Relaxed structures from a DFT study of the reaction C3H8ClSi* + H2O → SiMe3Cl + OH* at a full inhibitor layer of chlorotrimethylsilane (bound by SiMe3Cl → SiC3H8Cl* + ½ H2; 1.9 per nm²) on bare Ru(0001)

They can include metastable forms and reference structures, such as a clean host or a free molecule. Learned potentials proposed many of the starting structures, and made any amorphous part.

A slab (C9Cl3H26ORu100Si3), relaxed in r2SCAN+rVV10 with the first 50 atoms held:
142
Lattice="13.485 0 0 -6.7425 11.6784 0 0 0 27.5" pbc="T T F"
Ru 0 1.557 6
Ru 2.697 1.557 6
Ru 5.394 1.557 6
Ru 8.091 1.557 6
Ru 10.788 1.557 6
Ru -1.349 3.893 6
Ru 1.348 3.893 6
Ru 4.045 3.893 6
Ru 6.742 3.893 6
Ru 9.439 3.893 6
Ru -2.697 6.229 6
Ru 0 6.229 6
Ru 2.697 6.229 6
Ru 5.394 6.229 6
Ru 8.091 6.229 6
Ru -4.046 8.564 6
Ru -1.349 8.564 6
Ru 1.348 8.564 6
Ru 4.045 8.564 6
Ru 6.742 8.564 6
Ru -5.394 10.9 6
Ru -2.697 10.9 6
Ru 0 10.9 6
Ru 2.697 10.9 6
Ru 5.394 10.9 6
Ru 1.348 0.779 8.126
Ru 4.045 0.779 8.126
Ru 6.742 0.779 8.126
Ru 9.439 0.779 8.126
Ru 12.136 0.779 8.126
Ru 0 3.114 8.126
Ru 2.697 3.114 8.126
Ru 5.394 3.114 8.126
Ru 8.091 3.114 8.126
Ru 10.788 3.114 8.126
Ru -1.349 5.45 8.126
Ru 1.348 5.45 8.126
Ru 4.045 5.45 8.126
Ru 6.742 5.45 8.126
Ru 9.439 5.45 8.126
Ru -2.697 7.786 8.126
Ru 0 7.786 8.126
Ru 2.697 7.786 8.126
Ru 5.394 7.786 8.126
Ru 8.091 7.786 8.126
Ru -4.046 10.121 8.126
Ru -1.349 10.121 8.126
Ru 1.348 10.121 8.126
Ru 4.045 10.121 8.126
Ru 6.742 10.121 8.126
Ru 2.685 1.556 10.248
Ru 1.351 3.892 10.239
Ru 6.738 3.897 10.239
Ru 9.439 3.887 10.244
Ru -2.685 6.223 10.215
Ru 5.41 6.225 10.198
Ru 8.083 6.232 10.237
Ru -2.693 10.9 10.243
Ru -0.006 10.908 10.199
Ru 5.4 1.548 10.25
Ru 8.091 1.544 10.257
Ru -0.005 1.557 10.257
Ru 10.797 1.556 10.254
Ru -1.341 3.895 10.257
Ru 4.047 3.895 10.257
Ru -0.007 6.225 10.27
Ru 2.702 6.238 10.258
Ru -4.021 8.566 10.267
Ru -1.364 8.566 10.273
Ru 1.35 8.565 10.257
Ru 4.062 8.557 10.265
Ru 6.729 8.554 10.269
Ru -5.408 10.904 10.268
Ru 2.704 10.897 10.259
Ru 5.397 10.892 10.268
Ru 1.407 0.777 12.32
Ru 4 0.824 12.315
Ru 9.45 0.816 12.285
Ru 12.156 0.783 12.326
Ru 0.036 3.133 12.323
Ru 2.732 3.148 12.272
Ru 5.418 3.072 12.29
Ru 8.083 3.102 12.299
Ru 10.753 3.088 12.274
Ru -1.34 5.433 12.313
Ru 4.04 5.437 12.326
Ru 9.405 5.426 12.298
Ru 1.379 5.465 12.281
Ru 0.047 7.759 12.341
Ru 2.667 7.775 12.289
Ru 8.095 7.82 12.291
Ru -4.065 10.08 12.29
Ru 1.346 10.134 12.291
Ru 4.022 10.122 12.348
Ru 6.773 10.082 12.306
Ru 6.756 0.843 12.372
Ru 6.805 5.389 12.352
Ru -1.353 10.166 12.408
Ru -2.749 7.746 12.475
Ru 5.394 7.788 12.518
C 5.534 6.116 13.76
C -0.029 11.022 13.77
H 4.491 5.618 14.08
H 0.911 10.371 14.069
C 2.443 0.707 14.233
H 3.576 0.795 14.299
Cl -2.777 5.997 14.261
Si -1.711 8.908 14.311
H 0.55 7.562 14.429
O 12.319 0.793 14.553
H -4.516 11.385 14.634
H 6.037 6.023 14.733
Si 4.938 8.451 14.703
H 12.109 1.691 14.844
H -0.266 11.417 14.766
H 11.605 0.202 14.868
Cl 0.36 3.337 14.868
Cl 3.606 10.305 14.878
H 3.68 3.619 15.071
C -0.219 8.019 15.094
H 6.847 9.954 15.237
H 2.906 7.153 15.395
Si 1.918 1.948 15.507
H -3.761 9.624 15.564
H -0.572 7.201 15.727
H 7.172 8.301 15.742
H 0.338 8.735 15.708
C 6.398 9.075 15.713
C -2.728 9.39 15.825
C 3.83 7.474 15.883
C 3.288 3.118 15.962
H 4.337 6.58 16.254
H -2.286 10.264 16.317
H 4.111 2.562 16.421
H -2.733 8.567 16.544
H 0.331 0.481 16.693
H 2.943 3.882 16.662
H 3.57 8.098 16.74
H 6.113 9.333 16.738
C 1.153 1.132 16.991
H 1.908 0.517 17.489
H 0.78 1.864 17.71

A slab (C9Cl3H26ORu100Si3), relaxed in r2SCAN+rVV10 with the first 50 atoms held:
142
Lattice="13.485 0 0 -6.7425 11.6784 0 0 0 27.5" pbc="T T F"
Ru 0 1.557 6
Ru 2.697 1.557 6
Ru 5.394 1.557 6
Ru 8.091 1.557 6
Ru 10.788 1.557 6
Ru -1.349 3.893 6
Ru 1.348 3.893 6
Ru 4.045 3.893 6
Ru 6.742 3.893 6
Ru 9.439 3.893 6
Ru -2.697 6.229 6
Ru 0 6.229 6
Ru 2.697 6.229 6
Ru 5.394 6.229 6
Ru 8.091 6.229 6
Ru -4.046 8.564 6
Ru -1.349 8.564 6
Ru 1.348 8.564 6
Ru 4.045 8.564 6
Ru 6.742 8.564 6
Ru -5.394 10.9 6
Ru -2.697 10.9 6
Ru 0 10.9 6
Ru 2.697 10.9 6
Ru 5.394 10.9 6
Ru 1.348 0.779 8.126
Ru 4.045 0.779 8.126
Ru 6.742 0.779 8.126
Ru 9.439 0.779 8.126
Ru 12.136 0.779 8.126
Ru 0 3.114 8.126
Ru 2.697 3.114 8.126
Ru 5.394 3.114 8.126
Ru 8.091 3.114 8.126
Ru 10.788 3.114 8.126
Ru -1.349 5.45 8.126
Ru 1.348 5.45 8.126
Ru 4.045 5.45 8.126
Ru 6.742 5.45 8.126
Ru 9.439 5.45 8.126
Ru -2.697 7.786 8.126
Ru 0 7.786 8.126
Ru 2.697 7.786 8.126
Ru 5.394 7.786 8.126
Ru 8.091 7.786 8.126
Ru -4.046 10.121 8.126
Ru -1.349 10.121 8.126
Ru 1.348 10.121 8.126
Ru 4.045 10.121 8.126
Ru 6.742 10.121 8.126
Ru 5.4 1.548 10.25
Ru 2.685 1.557 10.245
Ru 1.351 3.891 10.241
Ru 6.739 3.897 10.238
Ru 9.439 3.888 10.247
Ru -2.685 6.222 10.216
Ru 5.409 6.225 10.198
Ru 8.083 6.231 10.237
Ru -2.695 10.901 10.244
Ru -0.006 10.908 10.199
Ru 8.09 1.544 10.256
Ru -0.004 1.557 10.261
Ru 10.794 1.557 10.251
Ru -1.34 3.895 10.259
Ru 4.047 3.895 10.256
Ru -0.007 6.226 10.27
Ru 2.701 6.239 10.258
Ru -4.021 8.567 10.265
Ru -1.364 8.566 10.272
Ru 1.35 8.566 10.258
Ru 4.062 8.557 10.266
Ru 6.729 8.554 10.265
Ru -5.408 10.903 10.269
Ru 2.704 10.898 10.26
Ru 5.397 10.893 10.269
Ru 1.406 0.771 12.332
Ru 4.001 0.825 12.315
Ru 9.447 0.815 12.283
Ru 12.146 0.787 12.321
Ru 0.038 3.133 12.322
Ru 2.731 3.148 12.27
Ru 5.419 3.072 12.289
Ru 8.082 3.103 12.298
Ru 10.755 3.089 12.276
Ru -1.342 5.434 12.311
Ru 4.04 5.437 12.323
Ru 9.404 5.427 12.297
Ru 1.381 5.464 12.281
Ru 0.047 7.76 12.345
Ru 2.671 7.776 12.289
Ru 8.094 7.823 12.29
Ru -4.064 10.079 12.291
Ru 1.347 10.135 12.292
Ru 4.025 10.122 12.347
Ru 6.775 10.084 12.307
Ru 6.756 0.844 12.371
Ru 6.803 5.39 12.352
Ru -1.354 10.168 12.407
Ru -2.752 7.745 12.473
Ru 5.395 7.788 12.522
C 5.532 6.114 13.763
C -0.027 11.023 13.769
H 4.486 5.617 14.077
H 0.916 10.374 14.069
C 2.453 0.773 14.254
H 3.591 0.865 14.282
Cl -2.778 5.997 14.258
Si -1.698 8.898 14.302
H 0.575 7.548 14.39
O 12.307 0.842 14.549
H 13.194 0.45 14.594
H 6.032 6.012 14.736
Si 4.924 8.416 14.712
H -4.468 11.462 14.698
Cl 0.428 3.403 14.84
H -0.263 11.417 14.766
H 11.697 0.139 14.855
Cl 3.637 10.295 14.884
H 3.813 3.638 15.062
C -0.199 7.998 15.06
H 6.922 9.803 15.278
H 2.868 7.133 15.365
Si 1.978 2.056 15.517
H -3.735 9.613 15.568
H -0.548 7.169 15.682
H 0.362 8.706 15.68
C 6.382 8.984 15.764
C -2.703 9.372 15.826
C 3.787 7.445 15.869
H 7.099 8.16 15.854
C 3.38 3.188 15.961
H 4.281 6.546 16.246
H -2.255 10.239 16.324
H 4.168 2.621 16.465
H -2.713 8.543 16.539
H 3.046 3.992 16.621
H 3.518 8.068 16.725
H 0.343 0.668 16.792
H 6.074 9.295 16.767
C 1.217 1.277 17.028
H 1.956 0.632 17.511
H 0.906 2.04 17.744

A slab (C9Cl3H24Ru100Si3), relaxed in r2SCAN+rVV10 with the first 50 atoms held:
139
Lattice="13.485 0 0 -6.7425 11.6784 0 0 0 27.5" pbc="T T F"
Ru 0 1.557 6
Ru 2.697 1.557 6
Ru 5.394 1.557 6
Ru 8.091 1.557 6
Ru 10.788 1.557 6
Ru -1.349 3.893 6
Ru 1.348 3.893 6
Ru 4.045 3.893 6
Ru 6.742 3.893 6
Ru 9.439 3.893 6
Ru -2.697 6.229 6
Ru 0 6.229 6
Ru 2.697 6.229 6
Ru 5.394 6.229 6
Ru 8.091 6.229 6
Ru -4.046 8.564 6
Ru -1.349 8.564 6
Ru 1.348 8.564 6
Ru 4.045 8.564 6
Ru 6.742 8.564 6
Ru -5.394 10.9 6
Ru -2.697 10.9 6
Ru 0 10.9 6
Ru 2.697 10.9 6
Ru 5.394 10.9 6
Ru 1.348 0.779 8.126
Ru 4.045 0.779 8.126
Ru 6.742 0.779 8.126
Ru 9.439 0.779 8.126
Ru 12.136 0.779 8.126
Ru 0 3.114 8.126
Ru 2.697 3.114 8.126
Ru 5.394 3.114 8.126
Ru 8.091 3.114 8.126
Ru 10.788 3.114 8.126
Ru -1.349 5.45 8.126
Ru 1.348 5.45 8.126
Ru 4.045 5.45 8.126
Ru 6.742 5.45 8.126
Ru 9.439 5.45 8.126
Ru -2.697 7.786 8.126
Ru 0 7.786 8.126
Ru 2.697 7.786 8.126
Ru 5.394 7.786 8.126
Ru 8.091 7.786 8.126
Ru -4.046 10.121 8.126
Ru -1.349 10.121 8.126
Ru 1.348 10.121 8.126
Ru 4.045 10.121 8.126
Ru 6.742 10.121 8.126
Ru 5.396 1.543 10.246
Ru -0.001 1.566 10.247
Ru 2.693 1.57 10.234
Ru 10.783 1.564 10.234
Ru 6.741 3.902 10.244
Ru 5.407 6.227 10.202
Ru 8.084 6.234 10.241
Ru -5.394 10.911 10.244
Ru -0.006 10.905 10.2
Ru 8.087 1.546 10.257
Ru -1.345 3.9 10.256
Ru 1.349 3.892 10.254
Ru 4.04 3.894 10.262
Ru 9.438 3.897 10.257
Ru -2.689 6.226 10.256
Ru -0.002 6.223 10.251
Ru 2.698 6.231 10.261
Ru 6.727 8.548 10.286
Ru -4.036 8.573 10.251
Ru -1.346 8.576 10.272
Ru 1.342 8.563 10.258
Ru 4.059 8.553 10.27
Ru -2.684 10.894 10.26
Ru 2.7 10.892 10.265
Ru 5.394 10.889 10.259
Ru 1.362 0.751 12.31
Ru 4.038 0.818 12.283
Ru 9.451 0.818 12.281
Ru 12.117 0.792 12.262
Ru 0.01 3.107 12.338
Ru 2.721 3.1 12.294
Ru 5.401 3.054 12.294
Ru 8.077 3.111 12.306
Ru 10.744 3.134 12.286
Ru -1.341 5.438 12.294
Ru 4.026 5.422 12.326
Ru 9.421 5.415 12.288
Ru 1.352 5.462 12.296
Ru 0.026 7.72 12.311
Ru -2.724 7.751 12.339
Ru 2.643 7.779 12.304
Ru 8.103 7.791 12.29
Ru -4.068 10.146 12.303
Ru 1.357 10.119 12.312
Ru 4.039 10.143 12.343
Ru 6.785 10.135 12.309
Ru 6.744 0.842 12.376
Ru 6.795 5.403 12.365
Ru 5.388 7.788 12.512
Ru -1.362 10.108 12.488
C 5.477 6.114 13.756
C 0.028 11.006 13.757
H 4.428 5.568 14.059
H 1.012 10.356 14.053
C -5.537 11.336 14.157
H 7.05 10.691 14.351
H -4.655 10.748 14.497
Si -1.745 9.235 14.621
Cl -3.383 7.639 14.743
Si 4.856 8.476 14.68
Cl -0.425 2.48 14.777
H 5.929 6.034 14.752
Cl 4.168 10.638 14.797
H -0.152 11.407 14.763
H 3.221 2.157 14.942
H -0.064 7.374 14.939
H 2.454 7.76 14.928
Si 1.042 1.026 15.421
C -0.438 8.223 15.523
H -2.573 11.429 15.479
C 3.352 7.757 15.558
H 7.135 8.992 15.642
C 2.57 2.008 15.81
H 0.415 8.857 15.776
H 3.535 6.721 15.851
C -2.412 10.444 15.919
C 6.21 8.533 15.992
H 2.276 2.992 16.185
H 6.454 7.512 16.299
H -3.348 10.095 16.361
H -0.859 7.826 16.451
H 3.129 8.338 16.458
H 3.145 1.506 16.592
H -1.682 10.545 16.728
H 12.75 0.003 16.806
H 5.86 9.071 16.877
C 0.253 0.424 16.996
H -5.867 11.321 17.443
H 0.153 1.237 17.719

A slab (C9Cl3H24Ru100Si3), relaxed in r2SCAN+rVV10 with the first 50 atoms held:
139
Lattice="13.485 0 0 -6.7425 11.6784 0 0 0 27.5" pbc="T T F"
Ru 0 1.557 6
Ru 2.697 1.557 6
Ru 5.394 1.557 6
Ru 8.091 1.557 6
Ru 10.788 1.557 6
Ru -1.349 3.893 6
Ru 1.348 3.893 6
Ru 4.045 3.893 6
Ru 6.742 3.893 6
Ru 9.439 3.893 6
Ru -2.697 6.229 6
Ru 0 6.229 6
Ru 2.697 6.229 6
Ru 5.394 6.229 6
Ru 8.091 6.229 6
Ru -4.046 8.564 6
Ru -1.349 8.564 6
Ru 1.348 8.564 6
Ru 4.045 8.564 6
Ru 6.742 8.564 6
Ru -5.394 10.9 6
Ru -2.697 10.9 6
Ru 0 10.9 6
Ru 2.697 10.9 6
Ru 5.394 10.9 6
Ru 1.348 0.779 8.126
Ru 4.045 0.779 8.126
Ru 6.742 0.779 8.126
Ru 9.439 0.779 8.126
Ru 12.136 0.779 8.126
Ru 0 3.114 8.126
Ru 2.697 3.114 8.126
Ru 5.394 3.114 8.126
Ru 8.091 3.114 8.126
Ru 10.788 3.114 8.126
Ru -1.349 5.45 8.126
Ru 1.348 5.45 8.126
Ru 4.045 5.45 8.126
Ru 6.742 5.45 8.126
Ru 9.439 5.45 8.126
Ru -2.697 7.786 8.126
Ru 0 7.786 8.126
Ru 2.697 7.786 8.126
Ru 5.394 7.786 8.126
Ru 8.091 7.786 8.126
Ru -4.046 10.121 8.126
Ru -1.349 10.121 8.126
Ru 1.348 10.121 8.126
Ru 4.045 10.121 8.126
Ru 6.742 10.121 8.126
Ru 5.399 1.545 10.246
Ru 0 1.561 10.245
Ru 2.684 1.563 10.248
Ru 10.798 1.565 10.237
Ru 6.744 3.895 10.245
Ru 9.446 3.88 10.242
Ru -2.676 6.225 10.249
Ru 5.414 6.215 10.191
Ru 8.087 6.222 10.225
Ru -0.007 10.908 10.202
Ru 2.7 10.897 10.243
Ru 8.076 1.551 10.252
Ru -1.343 3.899 10.264
Ru 1.349 3.893 10.255
Ru 4.046 3.89 10.259
Ru -0.009 6.223 10.26
Ru 2.696 6.234 10.253
Ru -4.026 8.573 10.261
Ru -1.354 8.569 10.279
Ru 1.359 8.57 10.267
Ru 4.053 8.565 10.268
Ru 6.734 8.567 10.26
Ru -5.401 10.91 10.271
Ru -2.687 10.887 10.255
Ru 5.401 10.888 10.262
Ru 1.403 0.769 12.323
Ru 4.007 0.812 12.313
Ru 9.469 0.816 12.285
Ru 12.136 0.78 12.287
Ru 0.012 3.112 12.345
Ru 2.72 3.149 12.285
Ru 5.422 3.065 12.291
Ru 8.074 3.111 12.291
Ru 10.769 3.146 12.28
Ru -1.315 5.421 12.303
Ru 4.037 5.434 12.324
Ru 6.756 5.389 12.348
Ru 9.43 5.417 12.296
Ru 1.368 5.455 12.283
Ru 2.674 7.788 12.302
Ru 8.107 7.794 12.288
Ru -4.06 10.126 12.3
Ru 1.363 10.122 12.31
Ru 6.77 10.091 12.315
Ru 6.753 0.835 12.372
Ru 0.044 7.737 12.361
Ru 5.42 7.744 12.398
Ru -1.327 10.164 12.424
Ru -2.74 7.735 12.456
Ru 4.067 10.132 12.454
C 5.495 6.169 13.768
C 0.01 11.017 13.772
H 4.445 5.722 14.103
H 1.001 10.397 14.065
C 2.504 0.48 14.165
Cl 10.719 0.165 14.272
H 3.616 0.722 14.273
Cl 9.305 6.888 14.262
H 0.719 7.387 14.346
Si -1.55 8.773 14.266
Si 4.875 8.83 14.353
H -4.336 11.135 14.563
H 5.99 6.148 14.748
H 3.209 3.674 14.768
H 6.889 10.286 14.848
H -0.224 11.372 14.784
Cl 0.005 2.737 14.875
C -0.063 7.837 15.002
H 2.892 7.524 15.188
Si 1.825 1.702 15.404
C 6.231 9.613 15.416
H -0.461 6.998 15.579
C 3.639 8.191 15.624
H -3.525 9.508 15.632
C 3.018 3.097 15.683
H 0.485 8.517 15.663
H 6.86 8.821 15.836
C -2.481 9.269 15.832
H 3.983 2.711 16.027
H 3.117 9.037 16.082
H 5.791 10.185 16.238
H -2.002 10.15 16.272
H 2.623 3.79 16.429
H 4.162 7.649 16.42
H -2.45 8.463 16.57
H 0.58 0.104 16.821
C 1.34 0.867 16.991
H 2.215 0.378 17.427
H 0.95 1.588 17.713

A slab (C6Cl2H17ORu100Si2), relaxed in r2SCAN+rVV10 with the first 50 atoms held:
128
Lattice="13.485 0 0 -6.7425 11.6784 0 0 0 27.5" pbc="T T F"
Ru 0 1.557 6
Ru 2.697 1.557 6
Ru 5.394 1.557 6
Ru 8.091 1.557 6
Ru 10.788 1.557 6
Ru -1.349 3.893 6
Ru 1.348 3.893 6
Ru 4.045 3.893 6
Ru 6.742 3.893 6
Ru 9.439 3.893 6
Ru -2.697 6.229 6
Ru 0 6.229 6
Ru 2.697 6.229 6
Ru 5.394 6.229 6
Ru 8.091 6.229 6
Ru -4.046 8.564 6
Ru -1.349 8.564 6
Ru 1.348 8.564 6
Ru 4.045 8.564 6
Ru 6.742 8.564 6
Ru -5.394 10.9 6
Ru -2.697 10.9 6
Ru 0 10.9 6
Ru 2.697 10.9 6
Ru 5.394 10.9 6
Ru 1.348 0.779 8.126
Ru 4.045 0.779 8.126
Ru 6.742 0.779 8.126
Ru 9.439 0.779 8.126
Ru 12.136 0.779 8.126
Ru 0 3.114 8.126
Ru 2.697 3.114 8.126
Ru 5.394 3.114 8.126
Ru 8.091 3.114 8.126
Ru 10.788 3.114 8.126
Ru -1.349 5.45 8.126
Ru 1.348 5.45 8.126
Ru 4.045 5.45 8.126
Ru 6.742 5.45 8.126
Ru 9.439 5.45 8.126
Ru -2.697 7.786 8.126
Ru 0 7.786 8.126
Ru 2.697 7.786 8.126
Ru 5.394 7.786 8.126
Ru 8.091 7.786 8.126
Ru -4.046 10.121 8.126
Ru -1.349 10.121 8.126
Ru 1.348 10.121 8.126
Ru 4.045 10.121 8.126
Ru 6.742 10.121 8.126
Ru 5.394 1.542 10.242
Ru 0.013 1.557 10.244
Ru 10.788 1.561 10.235
Ru -1.346 3.903 10.245
Ru 6.741 3.893 10.242
Ru -2.685 6.225 10.235
Ru 5.408 6.218 10.196
Ru 8.088 6.223 10.232
Ru -4.027 8.572 10.248
Ru -0.003 10.912 10.195
Ru 2.702 10.899 10.247
Ru 2.689 1.567 10.255
Ru 8.081 1.558 10.258
Ru 1.36 3.895 10.252
Ru 4.041 3.889 10.264
Ru 9.436 3.884 10.251
Ru -0.009 6.226 10.264
Ru 2.699 6.236 10.263
Ru -1.359 8.567 10.262
Ru 1.359 8.567 10.263
Ru 4.056 8.564 10.269
Ru 6.737 8.566 10.264
Ru -5.397 10.899 10.27
Ru -2.7 10.892 10.254
Ru 5.397 10.884 10.282
Ru 1.4 0.757 12.301
Ru 4.009 0.809 12.296
Ru 9.449 0.78 12.295
Ru 12.181 0.821 12.287
Ru -0.005 3.124 12.315
Ru 2.699 3.101 12.301
Ru 5.406 3.054 12.296
Ru 8.064 3.121 12.294
Ru 10.815 3.114 12.302
Ru 4.031 5.427 12.33
Ru 9.423 5.43 12.29
Ru -1.308 5.464 12.298
Ru 1.351 5.464 12.295
Ru 0.029 7.733 12.316
Ru 2.647 7.79 12.314
Ru 8.115 7.794 12.293
Ru 1.341 10.114 12.3
Ru 6.774 10.122 12.319
Ru -4.061 10.154 12.312
Ru 6.747 0.836 12.372
Ru 6.754 5.39 12.351
Ru 5.418 7.756 12.403
Ru -1.344 10.162 12.398
Ru -2.722 7.766 12.467
Ru 4.05 10.16 12.482
O -1.336 2.403 13.844
C 5.485 6.172 13.76
C -0.036 11.008 13.771
H 4.439 5.702 14.098
H 0.902 10.347 14.077
Cl 9.345 6.88 14.265
Si 4.825 8.826 14.37
Si -1.811 9.014 14.353
Cl 3.485 11.58 14.414
H 5.971 6.156 14.744
H -1.358 2.391 14.806
H 0.336 7.739 14.839
H -0.265 11.417 14.764
H 2.742 7.546 15.001
H 6.84 10.211 14.997
H -3.961 10.053 15.14
C -0.517 8.135 15.405
C 3.498 8.145 15.521
C 6.13 9.556 15.517
C -3.016 9.748 15.601
H -0.991 7.285 15.906
H 6.709 8.741 15.965
H 2.988 8.971 16.025
H -2.564 10.644 16.038
H -0.123 8.811 16.173
H 3.955 7.511 16.289
H 5.661 10.129 16.322
H -3.231 9.045 16.41

A slab (C6Cl2H17ORu100Si2), relaxed in r2SCAN+rVV10 with the first 50 atoms held:
128
Lattice="13.485 0 0 -6.7425 11.6784 0 0 0 27.5" pbc="T T F"
Ru 0 1.557 6
Ru 2.697 1.557 6
Ru 5.394 1.557 6
Ru 8.091 1.557 6
Ru 10.788 1.557 6
Ru -1.348 3.893 6
Ru 1.348 3.893 6
Ru 4.045 3.893 6
Ru 6.742 3.893 6
Ru 9.44 3.893 6
Ru -2.697 6.228 6
Ru 0 6.228 6
Ru 2.697 6.228 6
Ru 5.394 6.228 6
Ru 8.091 6.228 6
Ru -4.045 8.564 6
Ru -1.348 8.564 6
Ru 1.348 8.564 6
Ru 4.045 8.564 6
Ru 6.742 8.564 6
Ru -5.394 10.9 6
Ru -2.697 10.9 6
Ru 0 10.9 6
Ru 2.697 10.9 6
Ru 5.394 10.9 6
Ru 1.348 0.779 8.126
Ru 4.045 0.779 8.126
Ru 6.742 0.779 8.126
Ru 9.44 0.779 8.126
Ru 12.136 0.779 8.126
Ru 0 3.114 8.126
Ru 2.697 3.114 8.126
Ru 5.394 3.114 8.126
Ru 8.091 3.114 8.126
Ru 10.788 3.114 8.126
Ru -1.348 5.45 8.126
Ru 1.348 5.45 8.126
Ru 4.045 5.45 8.126
Ru 6.742 5.45 8.126
Ru 9.44 5.45 8.126
Ru -2.697 7.786 8.126
Ru 0 7.786 8.126
Ru 2.697 7.786 8.126
Ru 5.394 7.786 8.126
Ru 8.091 7.786 8.126
Ru -4.045 10.121 8.126
Ru -1.348 10.121 8.126
Ru 1.348 10.121 8.126
Ru 4.045 10.121 8.126
Ru 6.742 10.121 8.126
Ru 5.391 1.541 10.243
Ru 10.79 1.564 10.242
Ru -1.342 3.895 10.22
Ru 1.353 3.885 10.25
Ru 6.744 3.895 10.243
Ru 9.436 3.876 10.246
Ru -2.679 6.231 10.248
Ru 5.407 6.216 10.196
Ru 8.081 6.224 10.225
Ru -4.027 8.572 10.25
Ru -0.004 10.913 10.197
Ru 0.015 1.561 10.267
Ru 2.691 1.559 10.255
Ru 8.073 1.555 10.252
Ru 4.038 3.891 10.265
Ru -0.011 6.237 10.262
Ru 2.703 6.234 10.26
Ru -1.355 8.573 10.266
Ru 1.357 8.569 10.267
Ru 4.054 8.564 10.266
Ru 6.733 8.567 10.263
Ru -5.395 10.901 10.271
Ru -2.697 10.895 10.255
Ru 2.697 10.897 10.251
Ru 5.402 10.883 10.261
Ru 1.38 0.774 12.307
Ru 4.008 0.807 12.3
Ru 9.462 0.815 12.286
Ru 12.147 0.76 12.293
Ru 0.003 3.128 12.321
Ru 2.693 3.095 12.303
Ru 5.408 3.056 12.292
Ru 8.067 3.112 12.295
Ru 10.796 3.136 12.296
Ru -1.314 5.423 12.316
Ru 4.022 5.42 12.333
Ru 9.388 5.442 12.275
Ru 1.385 5.474 12.288
Ru 0.029 7.73 12.316
Ru 2.644 7.794 12.314
Ru 8.11 7.797 12.29
Ru 1.348 10.117 12.318
Ru 6.783 10.113 12.316
Ru -4.06 10.157 12.314
Ru 6.746 0.836 12.375
Ru 6.751 5.393 12.351
Ru 5.411 7.745 12.398
Ru -1.34 10.165 12.409
Ru -2.729 7.771 12.451
Ru 4.064 10.144 12.453
O -1.37 3.882 13.837
C 5.478 6.165 13.767
C -0.012 11.01 13.77
H 4.437 5.701 14.108
H 0.95 10.349 14.073
Cl 10.731 0.163 14.267
Cl 9.353 6.862 14.261
Si 4.781 8.788 14.36
Si -1.822 9.009 14.35
H 5.977 6.15 14.745
H -1.383 3.869 14.8
H -0.233 11.392 14.775
H 0.306 7.708 14.855
H 2.692 7.524 15.006
H 6.799 10.167 15.001
H -3.973 10.051 15.128
C -0.542 8.122 15.415
C 3.438 8.145 15.515
C 6.093 9.503 15.513
C -3.033 9.74 15.595
H -1.031 7.288 15.928
H 6.676 8.675 15.933
H 2.914 8.992 15.969
H -2.582 10.633 16.039
H -0.141 8.802 16.175
H 3.882 7.55 16.32
H 5.638 10.058 16.338
H -3.258 9.034 16.399
